Relaxed structures: P63/mmc Mg(0001) on Pm-3m Ba3SnO(110)

10 cells of Mg(0001) on 2 of Ba3SnO(110), with [1-100] along [001]; the film is strained by −0.1% and −2.1% in the plane and +0.6% along its normal. The learned potential PET-MAD placed the film on the substrate, for up to three pairs of terminations. DFT then relaxed up to 6 Å on each side of the interface, with the rest of the substrate held and the rest of the film rigid, and the same atoms of each slab alone.

The interface (Ba18Mg50O6Sn6), relaxed in r2SCAN+rVV10:
80
Lattice="5.4378 0 0 0 15.3803 0 0 0 38.4" pbc="T T F"
Ba 2.715 6.254 7.212
Ba 2.715 13.944 7.212
Ba 5.433 3.695 8.561
Ba 5.433 11.385 8.561
O 2.717 4.202 8.658
O 2.717 11.893 8.658
Sn 5.436 7.58 8.877
Sn 5.436 15.27 8.877
Ba 2.719 1.771 10.428
Ba 2.719 9.461 10.428
Ba 2.719 5.558 10.844
Ba 2.719 13.248 10.844
Ba 0 0 12.552
O 2.719 0 12.552
Sn 0 3.845 12.552
Ba 0 7.69 12.552
O 2.719 7.69 12.552
Sn 0 11.535 12.552
Ba 2.72 13.288 14.295
Ba 2.736 5.546 14.406
Ba 2.714 9.524 14.581
Ba 2.697 1.873 14.654
O 2.725 11.631 16.18
Sn 5.427 7.643 16.293
Sn 5.434 15.225 16.302
O 2.833 3.962 16.366
Ba 5.433 11.25 16.608
Ba 5.342 3.404 17.033
Ba 2.698 6.132 17.834
Ba 2.72 13.623 17.752
Mg 5.432 8.591 19.273
Mg 0.008 15.26 19.453
Mg 2.763 10.445 20.41
Mg 5.427 12.059 20.549
Mg 2.736 1.18 20.592
Mg 5.404 5.85 20.744
Mg 5.426 2.729 20.804
Mg 2.692 4.265 20.904
Mg 2.661 7.467 20.995
Mg 2.689 13.55 21.05
Mg 0.97 10.368 23.183
Mg 0.962 1.127 23.314
Mg 3.648 2.691 23.409
Mg 0.914 4.246 23.431
Mg 3.646 5.791 23.444
Mg 0.904 7.321 23.445
Mg 3.68 8.896 23.403
Mg 3.673 11.911 23.386
Mg 0.908 13.453 23.446
Mg 3.686 15.03 23.429
Mg 2.722 1.166 25.993
Mg 0.003 2.704 25.993
Mg 2.722 4.242 25.993
Mg 0.003 5.78 25.993
Mg 2.722 7.318 25.993
Mg 0.003 8.856 25.993
Mg 2.722 10.394 25.993
Mg 0.003 11.932 25.993
Mg 2.722 13.47 25.993
Mg 0.003 15.008 25.993
Mg 0.936 1.161 28.601
Mg 3.655 2.699 28.601
Mg 0.936 4.237 28.601
Mg 3.655 5.775 28.601
Mg 0.936 7.313 28.601
Mg 3.655 8.851 28.601
Mg 0.936 10.389 28.601
Mg 3.655 11.927 28.601
Mg 0.936 13.465 28.601
Mg 3.655 15.003 28.601
Mg 2.723 1.166 31.231
Mg 0.004 2.704 31.231
Mg 2.723 4.242 31.231
Mg 0.004 5.78 31.231
Mg 2.723 7.318 31.231
Mg 0.004 8.857 31.231
Mg 2.723 10.395 31.231
Mg 0.004 11.933 31.231
Mg 2.723 13.471 31.231
Mg 0.004 15.009 31.231

The strained slab of P63/mmc Mg(0001) alone (Mg50), relaxed in r2SCAN+rVV10:
50
Lattice="5.4378 0 0 0 15.3803 0 0 0 24" pbc="T T F"
Mg 2.715 1.162 6.765
Mg 5.433 2.703 6.768
Mg 2.716 4.238 6.768
Mg 5.436 5.778 6.765
Mg 2.718 7.314 6.763
Mg 5.434 8.855 6.764
Mg 2.713 10.39 6.764
Mg 5.43 11.929 6.774
Mg 2.712 13.466 6.771
Mg 5.431 15.005 6.769
Mg 0.934 1.16 9.396
Mg 3.652 2.695 9.396
Mg 0.936 4.235 9.396
Mg 3.656 5.775 9.395
Mg 0.936 7.31 9.395
Mg 3.654 8.848 9.395
Mg 0.936 10.388 9.399
Mg 3.654 11.923 9.394
Mg 0.935 13.464 9.4
Mg 3.653 15 9.397
Mg 2.714 1.161 11.999
Mg 5.433 2.699 11.999
Mg 2.714 4.237 11.999
Mg 5.433 5.775 11.999
Mg 2.714 7.313 11.999
Mg 5.433 8.851 11.999
Mg 2.714 10.389 11.999
Mg 5.433 11.927 11.999
Mg 2.714 13.465 11.999
Mg 5.433 15.003 11.999
Mg 0.928 1.156 14.607
Mg 3.647 2.694 14.607
Mg 0.928 4.232 14.607
Mg 3.647 5.77 14.607
Mg 0.928 7.308 14.607
Mg 3.647 8.846 14.607
Mg 0.928 10.384 14.607
Mg 3.647 11.922 14.607
Mg 0.928 13.46 14.607
Mg 3.647 14.998 14.607
Mg 2.715 1.161 17.237
Mg 5.433 2.7 17.237
Mg 2.715 4.238 17.237
Mg 5.433 5.776 17.237
Mg 2.715 7.314 17.237
Mg 5.433 8.852 17.237
Mg 2.715 10.39 17.237
Mg 5.433 11.928 17.237
Mg 2.715 13.466 17.237
Mg 5.433 15.004 17.237
